Relaxed structures from a DFT study of the aqueous cleavage of the Si-Si bond of Si(OH)F2-SiH3 (a cluster model of silicon) by OH⁻; 3 further explicit waters

They can include metastable forms and fragments. Learned potentials proposed many of the starting structures.

The reactants' complex (2 F, 11 H, 5 O and 2 Si atoms, charge -1, singlet), relaxed in B3LYP-D4 in a continuum of water:
20
pbc="F F F"
O -0.429 -0.292 0.342
Si -0.598 0.019 1.873
F -0.804 -1.341 2.757
F -2.003 0.796 2.183
Si 1.126 1.249 2.866
O 1.716 0.292 -1.154
O 0.088 -0.734 -3.229
O -2.068 0.262 -1.701
O -0.235 -2.665 -0.994
H -1.507 0.109 -0.89
H 2.401 0.492 2.764
H 1.286 2.544 2.155
H 0.847 1.523 4.3
H 1.798 1.256 -1.196
H -0.741 -0.365 -2.851
H 0.775 -0.36 -2.634
H -2.171 1.223 -1.758
H 0.944 0.125 -0.546
H -0.32 -1.869 -0.413
H -0.106 -2.265 -1.874

The products' complex (2 F, 11 H, 5 O and 2 Si atoms, charge -1, singlet), relaxed in B3LYP-D4 in a continuum of water:
20
pbc="F F F"
O 2.333 1.09 -2.447
Si 1.28 0.631 -1.227
F 1.211 2.237 -0.692
F 1.336 -1.024 -1.768
Si -1.312 -2.327 0.983
O -0.388 0.667 -1.477
O 1.865 0.172 0.286
O -1.926 1.576 0.604
O 0.214 1.062 2.384
H 2.608 0.352 -3.009
H -1.985 -1.465 1.983
H -1.761 -3.73 1.165
H -1.666 -1.875 -0.384
H -0.748 -0.177 -1.788
H 1.994 -0.783 0.37
H -0.584 1.282 1.855
H -1.404 1.291 -0.185
H 0.157 -2.255 1.167
H -2.077 2.524 0.475
H 0.851 0.749 1.706

An intermediate (2 F, 11 H, 5 O and 2 Si atoms, charge -1, singlet), relaxed in B3LYP-D4 in a continuum of water:
20
pbc="F F F"
O 0.567 -1.796 0.419
Si 0.969 -0.457 -0.528
F 2.669 -0.698 -0.203
F -0.73 -0.212 -0.839
Si 1.279 -0.651 -2.849
O -1.411 -1.561 2.406
O 1.014 1.051 0.236
O -0.83 2.487 1.664
O -2.678 0.532 0.961
H 1.343 -2.238 0.792
H 0.819 0.584 -3.551
H 2.686 -0.89 -3.281
H 0.464 -1.771 -3.403
H -0.704 -1.686 1.735
H -0.159 2.004 1.121
H 1.895 1.278 0.568
H -0.957 3.334 1.211
H -1.951 -0.837 2.022
H -2.116 0.223 0.221
H -2.168 1.305 1.295

An intermediate (2 F, 11 H, 5 O and 2 Si atoms, charge -1, singlet), relaxed in B3LYP-D4 in a continuum of water:
20
pbc="F F F"
O -0.125 1.023 -2.16
Si 0.822 -0.249 -2.391
F 0.87 -0.517 -3.971
F 2.347 0.125 -2.035
Si 1.937 0.691 1.801
O -2.841 -0.443 0.691
O -0.96 1.591 0.237
O 0.416 -1.633 -1.692
O -0.316 -1.662 0.801
H -0.468 1.261 -1.234
H 3.086 -0.288 1.583
H 2.197 0.978 3.275
H 2.628 1.926 1.232
H -3.41 -0.691 -0.055
H -1.684 0.952 0.424
H -0.195 1.258 0.779
H 0.12 -1.666 -0.722
H 0.236 -0.914 1.157
H -3.426 -0.431 1.465
H -1.235 -1.311 0.815
